Relaxed structures from a DFT study of Co substituting for Al at the Σ5 (310)[001] symmetric tilt grain boundary in CsCl-type NiAl

They can include metastable forms and reference structures, such as a clean host or a free molecule. Learned potentials proposed many of the starting structures, and made any amorphous part.

A periodic cell (Al83CoNi84, net moment 2 μB), relaxed in r2SCAN with the first 24 atoms held:
168
Lattice="8.5913 0 0 0 9.056 0 0 0 26.1439" pbc="T T T"
Ni 0 1.01 0
Ni 2.864 1.01 0
Ni 5.728 1.01 0
Al 1.432 5.395 0
Al 4.296 5.395 0
Al 7.159 5.395 0
Ni 0 7.196 1.179
Ni 2.864 7.196 1.179
Ni 5.728 7.196 1.179
Al 1.432 2.71 1.275
Al 4.296 2.71 1.275
Al 7.159 2.71 1.275
Al 1.432 0.002 1.853
Al 4.296 0.002 1.853
Al 7.159 0.002 1.853
Al 1.432 0.002 24.291
Al 4.296 0.002 24.291
Al 7.159 0.002 24.291
Al 1.432 2.71 24.869
Al 4.296 2.71 24.869
Al 7.159 2.71 24.869
Ni 0 7.196 24.965
Ni 2.864 7.196 24.965
Ni 5.728 7.196 24.965
Ni 0 4.569 2.011
Ni 2.864 4.569 2.012
Ni 5.728 4.57 2.011
Al 1.432 6.339 2.917
Al 4.296 6.338 2.917
Al 7.16 6.338 2.917
Ni -0.001 1.766 2.97
Ni 2.864 1.766 2.97
Ni 5.728 1.765 2.97
Ni 0 8.171 3.739
Ni 2.865 8.171 3.738
Ni 5.728 8.17 3.739
Al 1.433 3.617 3.856
Al 4.297 3.617 3.856
Al 7.16 3.617 3.856
Al 1.433 0.886 4.74
Al 4.297 0.886 4.741
Al 7.159 0.886 4.741
Ni 0.002 5.434 4.732
Ni 2.864 5.434 4.732
Ni 5.729 5.436 4.731
Al 1.433 7.259 5.593
Al 4.295 7.259 5.595
Al 7.162 7.259 5.595
Ni 0.003 2.691 5.683
Ni 2.864 2.691 5.683
Ni 5.729 2.688 5.684
Al 1.433 4.519 6.55
Al 4.296 4.517 6.542
Al 7.162 4.517 6.542
Ni 0.001 9.049 6.536
Ni 2.866 9.049 6.536
Ni 5.729 9.048 6.544
Ni 0.007 6.342 7.403
Ni 2.859 6.342 7.403
Ni 5.729 6.346 7.397
Al 1.434 1.78 7.488
Al 4.291 1.778 7.49
Al 7.167 1.778 7.49
Ni 5.729 3.595 8.346
Al 1.434 8.152 8.324
Al 4.3 8.152 8.336
Al 7.16 8.152 8.336
Ni 0.007 3.604 8.355
Ni 2.86 3.604 8.355
Al 4.3 5.419 9.223
Al 7.159 5.419 9.223
Ni 0.02 0.862 9.347
Ni 2.847 0.862 9.347
Ni 5.729 0.871 9.338
Al 1.434 5.427 9.293
Ni 0 7.28 10.068
Ni 2.869 7.281 10.068
Ni 5.731 7.264 10.117
Al 1.434 2.707 10.175
Al 4.296 2.695 10.169
Al 7.163 2.695 10.168
Ni 2.91 4.46 11.073
Ni 5.731 4.487 11.072
Ni 8.55 4.459 11.072
Al 4.297 9.036 11.203
Al 7.164 9.035 11.203
Al 1.435 8.938 11.266
Al 4.244 6.348 11.794
Al 7.217 6.347 11.794
Ni 0.019 1.815 11.899
Ni 2.848 1.815 11.899
Ni 5.73 1.834 11.901
Co 1.438 6.263 11.89
Al 1.436 3.696 13.034
Al 4.301 3.651 13.065
Al 7.162 3.652 13.066
Ni 5.731 8.043 13.053
Ni 2.935 8.077 13.096
Ni 8.531 8.072 13.094
Ni 0.01 1.891 14.251
Ni 2.864 1.891 14.251
Ni 5.732 1.89 14.262
Al 1.437 6.373 14.258
Al 4.311 6.366 14.341
Al 7.154 6.365 14.341
Al 1.436 0.019 14.893
Al 4.306 0.023 14.919
Al 7.159 0.023 14.917
Ni 0.002 4.511 15.056
Ni 2.871 4.511 15.054
Ni 5.732 4.505 15.068
Al 1.436 2.746 15.981
Al 4.295 2.739 15.987
Al 7.169 2.739 15.987
Ni 0.017 7.302 16.007
Ni 2.856 7.302 16.007
Ni 5.732 7.303 16.041
Ni 0.011 0.899 16.798
Ni 2.861 0.899 16.798
Ni 5.732 0.897 16.802
Al 1.436 5.453 16.894
Al 4.296 5.451 16.913
Al 7.167 5.451 16.913
Ni 0.007 3.637 17.8
Ni 2.864 3.636 17.8
Ni 5.731 3.633 17.794
Al 1.435 8.175 17.793
Al 4.292 8.178 17.795
Al 7.171 8.178 17.795
Al 1.435 1.803 18.655
Al 4.297 1.803 18.654
Al 7.164 1.803 18.654
Ni 0.006 6.369 18.736
Ni 2.863 6.369 18.736
Ni 5.731 6.373 18.739
Ni 0.005 0.01 19.595
Ni 2.864 0.01 19.594
Ni 5.73 0.01 19.591
Al 1.434 4.542 19.605
Al 4.298 4.543 19.604
Al 7.162 4.542 19.604
Ni 0.002 2.708 20.462
Ni 2.866 2.708 20.462
Ni 5.729 2.709 20.459
Al 1.434 7.276 20.547
Al 4.296 7.277 20.545
Al 7.162 7.277 20.545
Al 1.433 0.898 21.399
Al 4.298 0.898 21.397
Al 7.16 0.898 21.397
Ni 0.002 5.449 21.417
Ni 2.865 5.449 21.417
Ni 5.729 5.451 21.413
Al 1.433 3.627 22.29
Al 4.298 3.627 22.289
Al 7.16 3.627 22.289
Ni 0.001 8.18 22.403
Ni 2.865 8.18 22.403
Ni 5.728 8.18 22.402
Ni 0 1.772 23.17
Ni 2.865 1.772 23.17
Ni 5.728 1.772 23.172
Al 1.432 6.346 23.227
Al 4.296 6.346 23.227
Al 7.16 6.346 23.227
Ni 0 4.573 24.134
Ni 2.865 4.574 24.134
Ni 5.728 4.573 24.134

A periodic cell (Al83CoNi84, net moment 2.3 μB), relaxed in r2SCAN with the first 24 atoms held:
168
Lattice="8.5913 0 0 0 9.056 0 0 0 26.1439" pbc="T T T"
Ni 0 1.01 0
Ni 2.864 1.01 0
Ni 5.728 1.01 0
Al 1.432 5.395 0
Al 4.296 5.395 0
Al 7.159 5.395 0
Ni 0 7.196 1.179
Ni 2.864 7.196 1.179
Ni 5.728 7.196 1.179
Al 1.432 2.71 1.275
Al 4.296 2.71 1.275
Al 7.159 2.71 1.275
Al 1.432 0.002 1.853
Al 4.296 0.002 1.853
Al 7.159 0.002 1.853
Al 1.432 0.002 24.291
Al 4.296 0.002 24.291
Al 7.159 0.002 24.291
Al 1.432 2.71 24.869
Al 4.296 2.71 24.869
Al 7.159 2.71 24.869
Ni 0 7.196 24.965
Ni 2.864 7.196 24.965
Ni 5.728 7.196 24.965
Ni 0 4.571 2.01
Ni 2.864 4.571 2.01
Ni 5.727 4.571 2.01
Al 1.432 6.342 2.915
Al 4.296 6.342 2.915
Al 7.16 6.342 2.915
Ni 0 1.768 2.971
Ni 2.864 1.768 2.971
Ni 5.727 1.768 2.971
Ni 0.001 8.175 3.738
Ni 2.865 8.175 3.738
Ni 5.729 8.175 3.738
Al 1.433 3.621 3.854
Al 4.296 3.621 3.854
Al 7.16 3.621 3.854
Al 1.433 0.891 4.742
Al 4.296 0.891 4.743
Al 7.16 0.891 4.743
Ni 0.002 5.442 4.726
Ni 2.865 5.442 4.726
Ni 5.729 5.443 4.728
Al 1.433 7.268 5.592
Al 4.296 7.269 5.593
Al 7.161 7.269 5.593
Ni 0.002 2.698 5.683
Ni 2.865 2.698 5.683
Ni 5.729 2.696 5.681
Ni 0.004 0 6.543
Ni 2.863 0 6.543
Al 1.433 4.529 6.539
Al 4.297 4.53 6.537
Al 7.161 4.53 6.537
Ni 5.729 9.054 6.544
Ni 0.003 6.358 7.396
Ni 2.864 6.358 7.396
Ni 5.729 6.362 7.399
Al 1.434 1.792 7.491
Al 4.296 1.786 7.486
Al 7.163 1.786 7.486
Ni 2.869 3.615 8.346
Ni 5.729 3.611 8.34
Ni 8.59 3.615 8.346
Al 1.435 8.16 8.341
Al 4.291 8.165 8.342
Al 7.169 8.165 8.342
Al 1.435 5.431 9.228
Al 4.304 5.441 9.22
Al 7.156 5.441 9.22
Ni 0.015 0.882 9.342
Ni 2.853 0.881 9.342
Ni 5.73 0.879 9.338
Ni 0.013 7.289 10.124
Ni 2.858 7.289 10.124
Ni 5.731 7.312 10.109
Al 1.435 2.747 10.185
Al 4.301 2.705 10.157
Al 7.16 2.705 10.157
Ni 2.931 4.492 11.041
Ni 8.531 4.492 11.041
Ni 5.731 4.482 11.072
Al 4.287 0.014 11.232
Al 7.173 0.014 11.232
Al 1.435 9.05 11.243
Al 1.436 6.281 11.81
Al 4.308 6.353 11.797
Al 7.154 6.353 11.797
Ni 0.019 1.873 11.897
Ni 2.849 1.873 11.897
Ni 5.73 1.869 11.9
Al 4.249 3.663 13.073
Al 7.215 3.663 13.073
Co 1.437 3.851 13.073
Ni 0.006 8.021 13.074
Ni 2.865 8.021 13.075
Ni 5.731 8.055 13.073
Ni 5.732 1.866 14.247
Ni 0.019 1.869 14.251
Ni 2.852 1.869 14.25
Al 1.436 6.276 14.336
Al 4.31 6.351 14.35
Al 7.155 6.351 14.35
Al 4.289 0.012 14.916
Al 7.174 0.011 14.916
Al 1.436 9.047 14.905
Ni 2.934 4.489 15.105
Ni 5.732 4.479 15.075
Ni 8.53 4.489 15.105
Al 1.436 2.745 15.96
Al 4.302 2.702 15.989
Al 7.161 2.702 15.99
Ni 0.014 7.284 16.024
Ni 2.858 7.284 16.024
Ni 5.731 7.308 16.04
Ni 0.017 0.879 16.805
Ni 2.854 0.879 16.805
Ni 5.731 0.877 16.81
Al 1.435 5.428 16.918
Al 4.305 5.438 16.926
Al 7.157 5.438 16.926
Ni 0 3.613 17.801
Ni 2.87 3.613 17.8
Ni 5.73 3.609 17.807
Al 1.435 8.158 17.806
Al 4.291 8.163 17.804
Al 7.171 8.163 17.804
Al 1.434 1.79 18.655
Al 4.296 1.785 18.66
Al 7.164 1.785 18.66
Ni 5.73 6.36 18.747
Ni 0.004 6.356 18.75
Ni 2.865 6.356 18.75
Al 1.434 4.527 19.607
Al 4.298 4.528 19.609
Al 7.162 4.528 19.609
Ni 0.005 9.055 19.603
Ni 2.863 9.055 19.603
Ni 5.73 9.053 19.601
Ni 0.002 2.697 20.462
Ni 2.865 2.697 20.462
Ni 5.729 2.696 20.464
Al 1.433 7.266 20.553
Al 4.297 7.268 20.553
Al 7.162 7.268 20.553
Al 1.433 0.891 21.403
Al 4.297 0.891 21.402
Al 7.16 0.89 21.402
Ni 0.002 5.441 21.419
Ni 2.865 5.441 21.419
Ni 5.729 5.442 21.416
Al 1.433 3.621 22.291
Al 4.297 3.621 22.291
Al 7.161 3.621 22.291
Ni 0.001 8.175 22.406
Ni 2.864 8.175 22.406
Ni 5.728 8.175 22.406
Ni 0 1.769 23.172
Ni 2.864 1.769 23.172
Ni 5.728 1.769 23.172
Al 1.432 6.341 23.23
Al 4.296 6.342 23.229
Al 7.16 6.342 23.229
Ni 0 4.571 24.134
Ni 2.865 4.571 24.134
Ni 5.728 4.571 24.134

A periodic cell (Al83CoNi84, net moment 2.5 μB), relaxed in r2SCAN with the first 24 atoms held:
168
Lattice="8.5913 0 0 0 9.056 0 0 0 26.1439" pbc="T T T"
Ni 0 1.01 0
Ni 2.864 1.01 0
Ni 5.728 1.01 0
Al 1.432 5.395 0
Al 4.296 5.395 0
Al 7.159 5.395 0
Ni 0 7.196 1.179
Ni 2.864 7.196 1.179
Ni 5.728 7.196 1.179
Al 1.432 2.71 1.275
Al 4.296 2.71 1.275
Al 7.159 2.71 1.275
Al 1.432 0.002 1.853
Al 4.296 0.002 1.853
Al 7.159 0.002 1.853
Al 1.432 0.002 24.291
Al 4.296 0.002 24.291
Al 7.159 0.002 24.291
Al 1.432 2.71 24.869
Al 4.296 2.71 24.869
Al 7.159 2.71 24.869
Ni 0 7.196 24.965
Ni 2.864 7.196 24.965
Ni 5.728 7.196 24.965
Ni 0.001 4.57 2.01
Ni 2.864 4.57 2.01
Ni 5.728 4.569 2.012
Al 1.432 6.341 2.915
Al 4.297 6.341 2.915
Al 7.159 6.341 2.915
Ni 2.865 1.768 2.97
Ni 5.727 1.768 2.97
Ni 8.59 1.768 2.97
Ni 0.001 8.175 3.737
Ni 2.865 8.175 3.737
Ni 5.729 8.177 3.736
Al 1.433 3.62 3.855
Al 4.296 3.62 3.855
Al 7.16 3.62 3.855
Al 1.432 0.893 4.74
Al 4.295 0.892 4.742
Al 7.162 0.892 4.742
Ni 0 5.442 4.727
Ni 2.866 5.442 4.727
Ni 5.729 5.439 4.727
Al 1.433 7.269 5.591
Al 4.298 7.269 5.59
Al 7.159 7.269 5.59
Ni -0.001 2.697 5.683
Ni 2.868 2.697 5.683
Ni 5.729 2.695 5.688
Ni 0.005 0 6.54
Ni 2.862 0 6.539
Ni 5.729 0.006 6.535
Al 1.433 4.529 6.537
Al 4.296 4.527 6.539
Al 7.162 4.527 6.539
Ni 0.001 6.362 7.393
Ni 2.866 6.362 7.393
Ni 5.729 6.356 7.391
Al 1.434 1.789 7.486
Al 4.293 1.784 7.496
Al 7.166 1.784 7.496
Ni 0.004 3.617 8.348
Ni 2.864 3.616 8.348
Al 1.434 8.164 8.343
Al 4.305 8.166 8.329
Al 7.155 8.166 8.329
Ni 5.729 3.616 8.353
Al 1.435 5.437 9.218
Al 4.296 5.441 9.223
Al 7.163 5.441 9.223
Ni 0.012 0.868 9.347
Ni 2.856 0.868 9.347
Ni 5.729 0.88 9.348
Ni 2.883 7.292 10.094
Ni 5.731 7.3 10.111
Ni 8.579 7.291 10.094
Al 1.434 2.707 10.159
Al 4.292 2.716 10.164
Al 7.168 2.716 10.164
Ni 0.015 4.498 11.063
Ni 2.856 4.498 11.064
Ni 5.731 4.483 11.063
Co 1.435 9.046 11.242
Al 4.277 9.054 11.232
Al 7.183 9.053 11.231
Al 4.301 6.345 11.797
Al 7.161 6.345 11.797
Al 1.435 6.393 11.781
Ni 0.013 1.866 11.893
Ni 2.855 1.866 11.893
Ni 5.73 1.854 11.892
Al 1.436 3.665 13.069
Al 4.296 3.651 13.064
Al 7.167 3.651 13.064
Ni 2.881 8.03 13.087
Ni 5.731 8.046 13.067
Ni 8.582 8.031 13.087
Ni 5.732 1.851 14.249
Ni 0.006 1.857 14.252
Ni 2.866 1.857 14.253
Al 1.436 6.338 14.343
Al 4.301 6.345 14.346
Al 7.163 6.345 14.346
Al 4.302 9.049 14.93
Al 7.161 9.049 14.929
Al 1.436 9.053 14.915
Ni 0.005 4.479 15.075
Ni 2.867 4.479 15.075
Ni 5.731 4.481 15.074
Al 1.435 2.712 15.987
Al 4.3 2.711 15.985
Al 7.163 2.711 15.985
Ni 0.007 7.284 16.037
Ni 2.865 7.284 16.037
Ni 5.731 7.279 16.047
Ni 0.004 0.878 16.808
Ni 2.866 0.879 16.808
Ni 5.731 0.878 16.812
Al 1.435 5.43 16.922
Al 4.297 5.431 16.922
Al 7.164 5.431 16.922
Ni 0.002 3.613 17.798
Ni 2.867 3.612 17.797
Ni 5.73 3.613 17.797
Al 1.435 8.161 17.808
Al 4.297 8.161 17.809
Al 7.164 8.161 17.809
Al 1.434 1.787 18.661
Al 4.298 1.786 18.661
Al 7.163 1.786 18.661
Ni 0.003 6.356 18.75
Ni 2.865 6.356 18.75
Ni 5.73 6.355 18.75
Al 1.434 4.526 19.607
Al 4.297 4.526 19.607
Al 7.162 4.526 19.607
Ni 0.003 9.054 19.606
Ni 2.865 9.054 19.606
Ni 5.729 9.054 19.605
Ni 0.001 2.697 20.465
Ni 2.866 2.696 20.465
Ni 5.729 2.697 20.464
Al 1.433 7.266 20.554
Al 4.297 7.266 20.553
Al 7.161 7.266 20.553
Al 1.433 0.891 21.404
Al 4.296 0.891 21.404
Al 7.16 0.891 21.404
Ni 0.001 5.44 21.418
Ni 2.865 5.44 21.418
Ni 5.729 5.441 21.416
Al 1.433 3.621 22.291
Al 4.297 3.621 22.291
Al 7.16 3.621 22.291
Ni 0.001 8.174 22.406
Ni 2.864 8.174 22.407
Ni 5.728 8.175 22.406
Ni 0 1.768 23.174
Ni 2.864 1.768 23.174
Ni 5.728 1.769 23.174
Al 1.432 6.341 23.23
Al 4.296 6.341 23.229
Al 7.16 6.341 23.229
Ni 0 4.571 24.136
Ni 2.864 4.571 24.135
Ni 5.727 4.571 24.134

A periodic cell (Al83CoNi84, net moment 2.7 μB), relaxed in r2SCAN with the first 24 atoms held:
168
Lattice="8.5913 0 0 0 9.056 0 0 0 26.1439" pbc="T T T"
Ni 0 1.01 0
Ni 2.864 1.01 0
Ni 5.728 1.01 0
Al 1.432 5.395 0
Al 4.296 5.395 0
Al 7.159 5.395 0
Ni 0 7.196 1.179
Ni 2.864 7.196 1.179
Ni 5.728 7.196 1.179
Al 1.432 2.71 1.275
Al 4.296 2.71 1.275
Al 7.159 2.71 1.275
Al 1.432 0.002 1.853
Al 4.296 0.002 1.853
Al 7.159 0.002 1.853
Al 1.432 0.002 24.291
Al 4.296 0.002 24.291
Al 7.159 0.002 24.291
Al 1.432 2.71 24.869
Al 4.296 2.71 24.869
Al 7.159 2.71 24.869
Ni 0 7.196 24.965
Ni 2.864 7.196 24.965
Ni 5.728 7.196 24.965
Ni 2.866 4.571 2.009
Ni 5.728 4.572 2.01
Ni 8.589 4.571 2.009
Al 1.432 6.343 2.915
Al 4.296 6.344 2.915
Al 7.16 6.343 2.915
Ni 0 1.768 2.97
Ni 2.864 1.768 2.97
Ni 5.727 1.769 2.97
Ni 0.001 8.178 3.738
Ni 2.865 8.178 3.737
Ni 5.729 8.176 3.739
Al 1.433 3.624 3.852
Al 4.295 3.623 3.854
Al 7.161 3.623 3.854
Al 1.433 0.894 4.743
Al 4.295 0.894 4.743
Al 7.16 0.894 4.743
Ni 2.868 5.447 4.725
Ni 5.729 5.445 4.73
Ni 8.59 5.447 4.725
Al 1.433 7.271 5.592
Al 4.294 7.273 5.594
Al 7.163 7.273 5.594
Ni 0.005 2.7 5.682
Ni 2.862 2.7 5.683
Ni 5.729 2.702 5.678
Ni 0.006 0.007 6.544
Ni 2.861 0.007 6.544
Ni 5.729 0.001 6.54
Al 1.434 4.537 6.531
Al 4.296 4.531 6.54
Al 7.161 4.531 6.54
Ni 0 6.36 7.399
Ni 2.866 6.36 7.4
Ni 5.729 6.369 7.396
Al 1.434 1.801 7.503
Al 4.299 1.792 7.482
Al 7.159 1.791 7.482
Ni 2.869 3.626 8.334
Ni 5.729 3.617 8.35
Ni 8.589 3.625 8.333
Al 1.435 8.16 8.335
Al 4.296 8.174 8.343
Al 7.164 8.175 8.343
Al 1.434 5.422 9.228
Al 4.3 5.441 9.222
Al 7.16 5.44 9.222
Ni 0.008 0.883 9.335
Ni 2.86 0.882 9.335
Ni 5.729 0.892 9.34
Co 1.435 2.725 10.136
Ni 0.007 7.29 10.107
Ni 2.863 7.291 10.107
Ni 5.731 7.293 10.116
Al 4.282 2.72 10.151
Al 7.179 2.72 10.151
Ni 0.01 4.484 11.067
Ni 2.86 4.485 11.066
Ni 5.731 4.481 11.058
Al 1.434 0.007 11.218
Al 4.295 0.004 11.228
Al 7.165 0.003 11.227
Al 4.292 6.337 11.798
Al 7.17 6.338 11.797
Al 1.435 6.35 11.8
Ni 0.017 1.874 11.878
Ni 2.852 1.875 11.878
Ni 5.73 1.87 11.884
Al 1.436 3.657 13.07
Al 4.301 3.655 13.071
Al 7.162 3.654 13.071
Ni 0.003 8.04 13.076
Ni 2.867 8.04 13.076
Ni 5.731 8.03 13.071
Ni 2.881 1.842 14.241
Ni 5.732 1.846 14.248
Ni 8.583 1.842 14.241
Al 1.436 6.336 14.349
Al 4.3 6.337 14.35
Al 7.165 6.337 14.35
Al 1.436 9.045 14.927
Al 4.303 9.039 14.933
Al 7.16 9.039 14.933
Ni 0.004 4.473 15.079
Ni 2.868 4.473 15.079
Ni 5.732 4.477 15.084
Al 1.436 2.7 15.974
Al 4.3 2.705 15.985
Al 7.163 2.704 15.985
Ni 0.006 7.277 16.046
Ni 2.867 7.277 16.045
Ni 5.731 7.273 16.048
Ni 0.003 0.873 16.808
Ni 2.869 0.873 16.808
Ni 5.731 0.873 16.81
Al 1.435 5.424 16.925
Al 4.297 5.425 16.926
Al 7.165 5.425 16.926
Ni 0.005 3.604 17.795
Ni 2.865 3.604 17.795
Ni 5.731 3.606 17.798
Al 1.435 8.157 17.813
Al 4.299 8.156 17.813
Al 7.163 8.156 17.813
Al 1.435 1.781 18.66
Al 4.298 1.781 18.662
Al 7.162 1.781 18.662
Ni 5.73 6.35 18.753
Ni 0.003 6.351 18.753
Ni 2.866 6.351 18.753
Al 1.434 4.521 19.607
Al 4.297 4.521 19.607
Al 7.162 4.521 19.607
Ni 5.73 9.05 19.61
Ni 0.002 9.05 19.61
Ni 2.866 9.05 19.61
Ni 0.003 2.692 20.463
Ni 2.865 2.692 20.463
Ni 5.729 2.693 20.465
Al 1.433 7.263 20.555
Al 4.297 7.263 20.555
Al 7.161 7.263 20.555
Al 1.433 0.889 21.406
Al 4.297 0.889 21.406
Al 7.161 0.889 21.406
Ni 0.002 5.437 21.416
Ni 2.865 5.437 21.416
Ni 5.729 5.437 21.417
Al 1.433 3.619 22.291
Al 4.296 3.619 22.291
Al 7.161 3.619 22.291
Ni 0.001 8.173 22.408
Ni 2.864 8.173 22.408
Ni 5.728 8.172 22.407
Ni 0 1.768 23.175
Ni 2.864 1.768 23.175
Ni 5.728 1.767 23.174
Al 1.432 6.339 23.23
Al 4.296 6.339 23.23
Al 7.16 6.339 23.229
Ni 0.001 4.57 24.134
Ni 2.864 4.57 24.134
Ni 5.728 4.57 24.135

A slab (Al83CoNi84, net moment 4.1 μB), relaxed in r2SCAN with the first 24 atoms held:
168
Lattice="8.5913 0 0 0 9.056 0 0 0 38.56" pbc="T T F"
Al 1.433 8.987 15.665
Al 4.297 8.987 15.665
Al 7.16 8.987 15.665
Al 1.433 2.622 16.239
Al 4.297 2.622 16.239
Al 7.16 2.622 16.239
Ni 0.001 7.125 16.329
Ni 2.865 7.125 16.329
Ni 5.728 7.125 16.329
Ni 0.001 0.925 17.533
Ni 2.865 0.925 17.533
Ni 5.728 0.925 17.533
Al 1.433 5.325 17.505
Al 4.297 5.325 17.505
Al 7.16 5.325 17.505
Ni 0.001 7.131 18.692
Ni 2.865 7.131 18.692
Ni 5.728 7.131 18.692
Al 1.433 2.632 18.786
Al 4.297 2.632 18.786
Al 7.16 2.632 18.786
Al 1.433 8.985 19.389
Al 4.297 8.985 19.389
Al 7.16 8.985 19.389
Al 4.31 8.827 6.494
Al 7.15 8.827 6.494
Ni 5.729 4.581 6.643
Al 1.435 8.797 6.631
Ni 0.019 4.588 6.667
Ni 2.848 4.588 6.666
Al 4.3 2.734 7.244
Al 7.159 2.734 7.244
Al 1.434 2.725 7.259
Ni 2.921 7.125 7.409
Ni 5.73 7.131 7.4
Ni 8.539 7.125 7.409
Ni 2.916 0.902 8.115
Ni 5.729 0.884 8.142
Ni 8.543 0.901 8.115
Al 1.434 5.436 8.365
Al 4.308 5.364 8.351
Al 7.151 5.364 8.351
Ni 0.015 3.503 9.21
Ni 2.852 3.503 9.21
Ni 5.73 3.503 9.217
Co 1.433 8.094 9.165
Al 4.294 8.088 9.17
Al 7.165 8.088 9.17
Al 1.434 1.625 9.989
Al 4.3 1.701 10.028
Al 7.16 1.701 10.028
Ni 2.89 6.297 10.147
Ni 8.569 6.297 10.147
Ni 5.729 6.288 10.158
Al 1.434 4.444 10.982
Al 4.291 4.441 10.989
Al 7.168 4.441 10.989
Ni 2.899 8.954 10.999
Ni 5.73 8.962 11
Ni 8.56 8.954 11
Ni 0.016 2.596 11.834
Ni 2.852 2.595 11.834
Ni 5.73 2.608 11.851
Al 1.434 7.196 11.899
Al 4.305 7.179 11.948
Al 7.154 7.179 11.948
Al 1.433 0.799 12.768
Al 4.294 0.807 12.778
Al 7.164 0.807 12.778
Ni 5.729 5.346 12.8
Ni 0.009 5.362 12.794
Ni 2.857 5.362 12.794
Al 1.434 3.54 13.66
Al 4.289 3.54 13.661
Al 7.17 3.54 13.661
Ni 0.006 8.095 13.779
Ni 2.862 8.095 13.778
Ni 5.729 8.1 13.786
Ni 0.005 1.692 14.532
Ni 2.862 1.692 14.532
Ni 5.729 1.698 14.528
Al 1.433 6.261 14.6
Al 4.297 6.257 14.605
Al 7.161 6.257 14.606
Ni 0.004 4.487 15.506
Ni 2.862 4.487 15.506
Ni 5.729 4.482 15.501
Ni 0.001 4.506 19.499
Ni 2.866 4.506 19.499
Ni 5.729 4.507 19.5
Al 1.433 6.27 20.427
Al 4.297 6.27 20.427
Al 7.161 6.27 20.427
Ni 0.001 1.698 20.487
Ni 2.865 1.698 20.487
Ni 5.729 1.698 20.488
Al 1.434 3.562 21.345
Al 4.297 3.562 21.346
Al 7.161 3.563 21.346
Ni 0.002 8.09 21.275
Ni 2.865 8.09 21.275
Ni 5.729 8.091 21.275
Ni 0.002 5.371 22.235
Ni 2.865 5.371 22.235
Ni 5.729 5.371 22.235
Al 1.433 0.814 22.254
Al 4.297 0.814 22.254
Al 7.161 0.814 22.254
Ni 0.003 2.644 23.149
Ni 2.866 2.644 23.149
Ni 5.73 2.644 23.149
Al 1.434 7.18 23.13
Al 4.298 7.18 23.13
Al 7.162 7.18 23.13
Al 1.434 4.463 24.048
Al 4.298 4.463 24.048
Al 7.162 4.463 24.048
Ni 0.003 8.975 24.059
Ni 2.867 8.975 24.059
Ni 5.73 8.974 24.059
Al 1.435 1.742 24.945
Al 4.299 1.742 24.945
Al 7.162 1.742 24.945
Ni 0.003 6.264 24.961
Ni 2.867 6.264 24.961
Ni 5.73 6.264 24.961
Ni 0.003 3.555 25.851
Ni 2.867 3.555 25.851
Ni 5.731 3.555 25.851
Al 1.435 8.071 25.861
Al 4.299 8.071 25.861
Al 7.163 8.071 25.861
Ni 0.003 0.858 26.746
Ni 2.867 0.858 26.746
Ni 5.731 0.858 26.746
Al 1.435 5.347 26.795
Al 4.299 5.347 26.795
Al 7.163 5.347 26.795
Al 1.436 2.676 27.666
Al 4.3 2.676 27.666
Al 7.163 2.676 27.666
Ni 0.004 7.142 27.66
Ni 2.868 7.142 27.66
Ni 5.731 7.142 27.66
Al 1.436 8.982 28.519
Al 4.3 8.982 28.519
Al 7.163 8.982 28.519
Ni 0.004 4.466 28.675
Ni 2.868 4.466 28.675
Ni 5.732 4.466 28.675
Ni 0.004 1.723 29.398
Ni 2.868 1.723 29.398
Ni 5.731 1.723 29.398
Al 1.436 6.288 29.568
Al 4.3 6.288 29.568
Al 7.163 6.288 29.568
Ni 0.004 8.128 30.229
Ni 2.868 8.128 30.229
Ni 5.731 8.128 30.229
Al 1.436 3.506 30.441
Al 4.3 3.506 30.441
Al 7.163 3.506 30.441
Al 1.436 0.706 31.291
Al 4.3 0.706 31.291
Al 7.164 0.706 31.291
Ni 0.004 2.456 32.028
Ni 2.868 2.456 32.028
Ni 5.732 2.456 32.028
